Relaxed structures from a DFT study of SiH2OC(CH3)(CHC(CH3)(O)) adsorbed on Co/Si-terminated CoSi2(110)

They can include metastable forms and reference structures, such as a clean host or a free molecule. Learned potentials proposed many of the starting structures, and made any amorphous part.

A slab (C5Co30H9O2Si61), relaxed in rev-vdW-DF2 with the first 54 atoms held:
107
Lattice="11.3475 0 0 -3.7825 10.6985 0 0 0 25" pbc="T T F"
Co 0 0 6
Si 6.935 0.446 6
Si 9.456 1.337 6
Co 5.043 1.783 6
Si 0.63 2.229 6
Si 3.152 3.12 6
Co -1.261 3.566 6
Si 5.674 4.012 6
Si 8.195 4.904 6
Co 3.783 5.349 6
Si -0.63 5.795 6
Si 1.891 6.687 6
Co -2.522 7.132 6
Si 4.413 7.578 6
Si 6.935 8.47 6
Co 2.522 8.915 6
Si -1.891 9.361 6
Si 0.63 10.253 6
Si 1.261 0.446 7.891
Co 8.195 0.892 7.891
Si 3.783 1.337 7.891
Si 6.304 2.229 7.891
Co 1.891 2.675 7.891
Si 8.826 3.12 7.891
Si 0 4.012 7.891
Co 6.935 4.458 7.891
Si 2.522 4.904 7.891
Si 5.043 5.795 7.891
Co 0.63 6.241 7.891
Si 7.565 6.687 7.891
Si -1.261 7.578 7.891
Co 5.674 8.024 7.891
Si 1.261 8.47 7.891
Si 3.782 9.361 7.891
Co -0.63 9.807 7.891
Si 6.304 10.253 7.891
Co 0 0 9.783
Si 6.935 0.446 9.783
Si 9.456 1.337 9.783
Co 5.043 1.783 9.783
Si 0.63 2.229 9.783
Si 3.152 3.12 9.783
Co -1.261 3.566 9.783
Si 5.674 4.012 9.783
Si 8.195 4.904 9.783
Co 3.783 5.349 9.783
Si -0.63 5.795 9.783
Si 1.891 6.687 9.783
Co -2.522 7.132 9.783
Si 4.413 7.578 9.783
Si 6.935 8.47 9.783
Co 2.522 8.915 9.783
Si -1.891 9.361 9.783
Si 0.63 10.253 9.783
Co 1.903 2.682 11.62
Co 0.616 6.24 11.605
Si 1.224 8.455 11.619
Co -0.628 9.823 11.612
Si 1.292 0.472 11.651
Si 3.804 1.349 11.712
Si 8.821 3.135 11.678
Si 0.025 4.013 11.653
Co 6.912 4.426 11.654
Si 2.517 4.905 11.668
Si 5.034 5.779 11.666
Si 7.573 6.65 11.676
Si -1.269 7.596 11.678
Co 5.684 8.02 11.721
Si 3.76 9.368 11.707
Si 6.345 10.27 11.749
Co 8.197 0.885 11.763
Si 6.269 2.202 11.757
Si 4.225 7.51 13.387
Si 9.597 1.438 13.482
Si 3.087 3.109 13.55
Co -1.211 3.659 13.483
Si 8.192 4.923 13.542
Co 3.75 5.302 13.538
Si -0.597 5.858 13.548
Co -2.513 7.152 13.527
Si 6.958 8.524 13.547
Co 2.379 8.806 13.482
Si 0.581 10.22 13.547
Co 0.141 0.019 13.627
Si 6.882 0.316 13.615
Si 0.675 2.276 13.587
Si 5.709 4.079 13.572
Si 1.825 6.588 13.576
Si -1.818 9.354 13.57
Co 4.973 1.735 13.693
O 5.997 8.885 14.925
C 9.273 0.648 15.213
C 6.512 10.204 15.216
H 4.735 1.529 15.252
C 7.759 0.506 15.418
Si 6.022 2.623 15.464
H 9.631 1.39 15.947
O 7.353 1.788 15.979
H 3.876 9.134 16.064
H -3.233 9.352 16.415
C 3.542 10.125 16.4
H 2.444 10.114 16.501
C 7.36 10.148 16.478
H 0.304 0.405 16.664
H 5.545 3.373 16.658
H 6.699 9.931 17.339
H 3.977 10.329 17.393

A slab (C5Co30H9O2Si61), relaxed in rev-vdW-DF2 with the first 54 atoms held:
107
Lattice="11.3475 0 0 -3.7825 10.6985 0 0 0 25" pbc="T T F"
Co 0 0 6
Si 6.935 0.446 6
Si 9.456 1.337 6
Co 5.043 1.783 6
Si 0.63 2.229 6
Si 3.152 3.12 6
Co -1.261 3.566 6
Si 5.674 4.012 6
Si 8.195 4.904 6
Co 3.783 5.349 6
Si -0.63 5.795 6
Si 1.891 6.687 6
Co -2.522 7.132 6
Si 4.413 7.578 6
Si 6.935 8.47 6
Co 2.522 8.915 6
Si -1.891 9.361 6
Si 0.63 10.253 6
Si 1.261 0.446 7.891
Co 8.195 0.892 7.891
Si 3.783 1.337 7.891
Si 6.304 2.229 7.891
Co 1.891 2.675 7.891
Si 8.826 3.12 7.891
Si 0 4.012 7.891
Co 6.935 4.458 7.891
Si 2.522 4.904 7.891
Si 5.043 5.795 7.891
Co 0.63 6.241 7.891
Si 7.565 6.687 7.891
Si -1.261 7.578 7.891
Co 5.674 8.024 7.891
Si 1.261 8.47 7.891
Si 3.782 9.361 7.891
Co -0.63 9.807 7.891
Si 6.304 10.253 7.891
Co 0 0 9.783
Si 6.935 0.446 9.783
Si 9.456 1.337 9.783
Co 5.043 1.783 9.783
Si 0.63 2.229 9.783
Si 3.152 3.12 9.783
Co -1.261 3.566 9.783
Si 5.674 4.012 9.783
Si 8.195 4.904 9.783
Co 3.783 5.349 9.783
Si -0.63 5.795 9.783
Si 1.891 6.687 9.783
Co -2.522 7.132 9.783
Si 4.413 7.578 9.783
Si 6.935 8.47 9.783
Co 2.522 8.915 9.783
Si -1.891 9.361 9.783
Si 0.63 10.253 9.783
Si 3.759 1.354 11.64
Si 6.339 2.284 11.605
Co 6.933 4.488 11.618
Co 0.579 6.233 11.631
Co 5.711 8.023 11.584
Si 1.274 0.47 11.658
Co 1.903 2.703 11.652
Si 8.812 3.123 11.668
Si -0.01 3.976 11.659
Si 2.518 4.943 11.674
Si 5.028 5.819 11.692
Si 7.596 6.694 11.731
Si -1.307 7.551 11.729
Si 1.304 8.432 11.734
Si 3.787 9.295 11.744
Si 6.332 10.232 11.686
Co 8.156 0.853 11.773
Co -0.605 9.787 11.759
Si 9.603 1.355 13.425
Co 5.088 1.897 13.394
Si 0.775 10.358 13.441
Si 0.654 2.212 13.535
Si 3.215 3.243 13.492
Co 10.076 3.55 13.535
Si -0.59 5.713 13.546
Si 1.73 6.583 13.545
Si -1.919 9.314 13.529
Co -3.717 10.68 13.541
Si 6.86 0.373 13.577
Si 5.638 4.119 13.559
Si 8.142 4.82 13.557
Co 3.734 5.507 13.58
Si 4.645 7.621 13.581
Si 6.899 8.47 13.588
Co 8.751 7.083 13.696
Co 2.622 8.659 13.704
O -0.746 8.95 15.132
O 7.102 0.188 15.268
Si -1.038 7.246 15.277
H 8.61 7.227 15.293
C 0.461 9.826 15.279
C 1.704 9.013 15.549
C 3.033 9.535 15.573
H 3.008 0.732 16.043
H 1.57 8.12 16.173
H 5.063 9.135 16.186
C 3.912 0.17 16.326
H 4.749 0.878 16.413
C 4.037 8.982 16.546
H -0.771 6.871 16.695
H 3.876 7.911 16.729
H -0.033 10.393 17.309
H 3.929 9.525 17.502

A slab (C5Co30H9O2Si61), relaxed in rev-vdW-DF2 with the first 54 atoms held:
107
Lattice="11.3475 0 0 -3.7825 10.6985 0 0 0 25" pbc="T T F"
Co 0 0 6
Si 6.935 0.446 6
Si 9.456 1.337 6
Co 5.043 1.783 6
Si 0.63 2.229 6
Si 3.152 3.12 6
Co -1.261 3.566 6
Si 5.674 4.012 6
Si 8.195 4.904 6
Co 3.783 5.349 6
Si -0.63 5.795 6
Si 1.891 6.687 6
Co -2.522 7.132 6
Si 4.413 7.578 6
Si 6.935 8.47 6
Co 2.522 8.915 6
Si -1.891 9.361 6
Si 0.63 10.253 6
Si 1.261 0.446 7.891
Co 8.195 0.892 7.891
Si 3.783 1.337 7.891
Si 6.304 2.229 7.891
Co 1.891 2.675 7.891
Si 8.826 3.12 7.891
Si 0 4.012 7.891
Co 6.935 4.458 7.891
Si 2.522 4.904 7.891
Si 5.043 5.795 7.891
Co 0.63 6.241 7.891
Si 7.565 6.687 7.891
Si -1.261 7.578 7.891
Co 5.674 8.024 7.891
Si 1.261 8.47 7.891
Si 3.782 9.361 7.891
Co -0.63 9.807 7.891
Si 6.304 10.253 7.891
Co 0 0 9.783
Si 6.935 0.446 9.783
Si 9.456 1.337 9.783
Co 5.043 1.783 9.783
Si 0.63 2.229 9.783
Si 3.152 3.12 9.783
Co -1.261 3.566 9.783
Si 5.674 4.012 9.783
Si 8.195 4.904 9.783
Co 3.783 5.349 9.783
Si -0.63 5.795 9.783
Si 1.891 6.687 9.783
Co -2.522 7.132 9.783
Si 4.413 7.578 9.783
Si 6.935 8.47 9.783
Co 2.522 8.915 9.783
Si -1.891 9.361 9.783
Si 0.63 10.253 9.783
Si 3.744 1.369 11.649
Si 6.325 2.242 11.644
Co 1.87 2.685 11.617
Co 6.916 4.461 11.644
Co 0.619 6.231 11.579
Co 5.706 8.043 11.628
Si 1.245 0.461 11.717
Si 8.818 3.145 11.66
Si -0.022 4.012 11.688
Si 2.522 4.911 11.683
Si 5.024 5.811 11.675
Si 7.576 6.665 11.654
Si -1.258 7.563 11.677
Si 1.287 8.43 11.736
Si 6.358 10.241 11.709
Co 8.194 0.849 11.752
Si 3.756 9.304 11.758
Co -0.599 9.817 11.789
Si 9.561 1.442 13.396
Co 5.029 1.836 13.43
Si 5.597 4.071 13.525
Si 8.184 4.872 13.52
Si -0.631 5.814 13.529
Co 8.811 7.111 13.528
Si 4.571 7.575 13.532
Si -2.008 9.305 13.465
Si 6.881 0.409 13.576
Si 0.709 2.301 13.573
Si 3.139 3.183 13.553
Co -1.262 3.583 13.562
Co 3.73 5.46 13.575
Si 1.705 6.542 13.554
Si 6.905 8.373 13.571
Si 0.771 10.265 13.55
Co 0.011 0.057 13.715
Co 2.572 8.632 13.71
O 0.541 9.93 15.222
H 0 0.292 15.295
Si 6.319 9.833 15.372
C 7.307 0.02 15.478
C 1.533 9.005 15.591
C 2.903 9.345 15.65
O 4.927 10.642 15.753
H 0.079 7.465 16.024
H 7.226 2.043 16.244
H 3.516 8.654 16.239
H 5.66 1.178 16.285
C 6.744 1.071 16.429
C 0.972 7.925 16.471
H 6.769 9.187 16.638
H 1.714 7.144 16.682
H 0.667 8.393 17.424
H 6.937 0.766 17.471

A slab (C5Co30H9O2Si61), relaxed in rev-vdW-DF2 with the first 54 atoms held:
107
Lattice="11.3475 0 0 -3.7825 10.6985 0 0 0 25" pbc="T T F"
Co 0 0 6
Si 6.935 0.446 6
Si 9.456 1.337 6
Co 5.043 1.783 6
Si 0.63 2.229 6
Si 3.152 3.12 6
Co -1.261 3.566 6
Si 5.674 4.012 6
Si 8.195 4.904 6
Co 3.783 5.349 6
Si -0.63 5.795 6
Si 1.891 6.687 6
Co -2.522 7.132 6
Si 4.413 7.578 6
Si 6.935 8.47 6
Co 2.522 8.915 6
Si -1.891 9.361 6
Si 0.63 10.253 6
Si 1.261 0.446 7.891
Co 8.195 0.892 7.891
Si 3.783 1.337 7.891
Si 6.304 2.229 7.891
Co 1.891 2.675 7.891
Si 8.826 3.12 7.891
Si 0 4.012 7.891
Co 6.935 4.458 7.891
Si 2.522 4.904 7.891
Si 5.043 5.795 7.891
Co 0.63 6.241 7.891
Si 7.565 6.687 7.891
Si -1.261 7.578 7.891
Co 5.674 8.024 7.891
Si 1.261 8.47 7.891
Si 3.782 9.361 7.891
Co -0.63 9.807 7.891
Si 6.304 10.253 7.891
Co 0 0 9.783
Si 6.935 0.446 9.783
Si 9.456 1.337 9.783
Co 5.043 1.783 9.783
Si 0.63 2.229 9.783
Si 3.152 3.12 9.783
Co -1.261 3.566 9.783
Si 5.674 4.012 9.783
Si 8.195 4.904 9.783
Co 3.783 5.349 9.783
Si -0.63 5.795 9.783
Si 1.891 6.687 9.783
Co -2.522 7.132 9.783
Si 4.413 7.578 9.783
Si 6.935 8.47 9.783
Co 2.522 8.915 9.783
Si -1.891 9.361 9.783
Si 0.63 10.253 9.783
Co 6.891 4.447 11.605
Co 0.659 6.235 11.589
Co 5.721 8.014 11.621
Si 3.834 9.365 11.634
Si 6.278 10.255 11.644
Si 1.252 0.45 11.696
Co 8.167 0.923 11.654
Si 3.781 1.313 11.707
Si 6.237 2.221 11.745
Co 1.878 2.692 11.654
Si 8.801 3.162 11.688
Si -0.034 4.043 11.694
Si 2.566 4.946 11.731
Si 5.013 5.8 11.741
Si 7.581 6.653 11.694
Si -1.242 7.544 11.709
Si 1.298 8.444 11.678
Co -0.635 9.787 11.749
Si 3.113 3.161 13.426
Co 11.233 0.022 13.481
Si 6.921 0.429 13.546
Si 0.498 2.277 13.485
Si 1.84 6.702 13.544
Co 8.857 6.933 13.542
Co 2.705 8.842 13.487
Si 0.814 10.181 13.475
Si 9.422 1.464 13.553
Co 9.998 3.738 13.57
Si 5.685 4.02 13.559
Si 7.958 4.808 13.649
Si -0.435 5.883 13.61
Si 4.639 7.625 13.614
Si 7.009 8.409 13.619
Si -1.984 9.3 13.567
Co 4.968 1.819 13.691
Co 3.808 5.461 13.752
O -1.368 9.719 15.087
C -0.005 10.182 15.222
H 2.709 1.353 15.258
C 3.747 1.01 15.355
H 3.917 5.557 15.368
Si 3.022 4.155 15.504
C 4.61 1.944 15.958
H 0.527 8.327 16.154
H 6.403 0.786 16.365
O 4.059 3.149 16.375
H 1.894 4.489 16.41
C 0.642 9.403 16.352
H 1.715 9.619 16.439
H 6.571 2.546 16.574
C 5.89 1.693 16.701
H 0.149 9.643 17.308
H 5.659 1.603 17.777

A slab (C5Co30H9O2Si61), relaxed in rev-vdW-DF2 with the first 54 atoms held:
107
Lattice="11.3475 0 0 -3.7825 10.6985 0 0 0 25" pbc="T T F"
Co 0 0 6
Si 6.935 0.446 6
Si 9.456 1.337 6
Co 5.043 1.783 6
Si 0.63 2.229 6
Si 3.152 3.12 6
Co -1.261 3.566 6
Si 5.674 4.012 6
Si 8.195 4.904 6
Co 3.783 5.349 6
Si -0.63 5.795 6
Si 1.891 6.687 6
Co -2.522 7.132 6
Si 4.413 7.578 6
Si 6.935 8.47 6
Co 2.522 8.915 6
Si -1.891 9.361 6
Si 0.63 10.253 6
Si 1.261 0.446 7.891
Co 8.195 0.892 7.891
Si 3.783 1.337 7.891
Si 6.304 2.229 7.891
Co 1.891 2.675 7.891
Si 8.826 3.12 7.891
Si 0 4.012 7.891
Co 6.935 4.458 7.891
Si 2.522 4.904 7.891
Si 5.043 5.795 7.891
Co 0.63 6.241 7.891
Si 7.565 6.687 7.891
Si -1.261 7.578 7.891
Co 5.674 8.024 7.891
Si 1.261 8.47 7.891
Si 3.782 9.361 7.891
Co -0.63 9.807 7.891
Si 6.304 10.253 7.891
Co 0 0 9.783
Si 6.935 0.446 9.783
Si 9.456 1.337 9.783
Co 5.043 1.783 9.783
Si 0.63 2.229 9.783
Si 3.152 3.12 9.783
Co -1.261 3.566 9.783
Si 5.674 4.012 9.783
Si 8.195 4.904 9.783
Co 3.783 5.349 9.783
Si -0.63 5.795 9.783
Si 1.891 6.687 9.783
Co -2.522 7.132 9.783
Si 4.413 7.578 9.783
Si 6.935 8.47 9.783
Co 2.522 8.915 9.783
Si -1.891 9.361 9.783
Si 0.63 10.253 9.783
Si -1.12 7.586 11.429
Co 8.213 0.945 11.608
Si 2.5 4.862 11.633
Si 1.239 0.432 11.697
Si 3.758 1.303 11.664
Si 6.304 2.25 11.706
Co 1.864 2.659 11.67
Si 8.843 3.163 11.727
Si -0.041 4.008 11.739
Si 5.016 5.789 11.724
Co 0.67 6.229 11.656
Si 7.595 6.735 11.667
Si 1.286 8.482 11.688
Si 3.775 9.421 11.685
Co -0.663 9.772 11.664
Si 6.298 10.253 11.671
Co 6.939 4.49 11.759
Co 5.663 8.041 11.752
Co -2.095 7.347 13.298
Co 11.296 0.043 13.54
Si 9.416 1.312 13.534
Co 5.048 1.588 13.518
Si 0.577 2.242 13.534
Co 3.608 5.272 13.478
Si 8.272 5.259 13.522
Si 4.262 7.563 13.483
Si 7.082 0.507 13.567
Si 3.202 3 13.572
Si 5.554 3.932 13.561
Si -0.514 5.771 13.606
Si 1.857 6.817 13.635
Si 7.135 8.346 13.558
Co 2.432 9.077 13.553
Si -1.94 9.558 13.743
Si 0.404 10.17 13.661
Co 10.024 3.648 13.754
O 5.044 7.114 14.914
C 7.179 5.736 15.082
C 6.491 7.174 15.059
Si 8.7 2.783 15.345
H -1.296 3.878 15.317
C 6.328 4.46 15.327
O 7.245 3.427 15.772
H 7.894 5.779 15.927
H 4.505 5.272 16.206
C 5.28 4.53 16.432
C 6.755 7.886 16.384
H 6.287 8.882 16.381
H 7.837 8.013 16.545
H 9.08 2.05 16.582
H 4.807 3.544 16.556
H 6.338 7.305 17.223
H 5.765 4.8 17.384
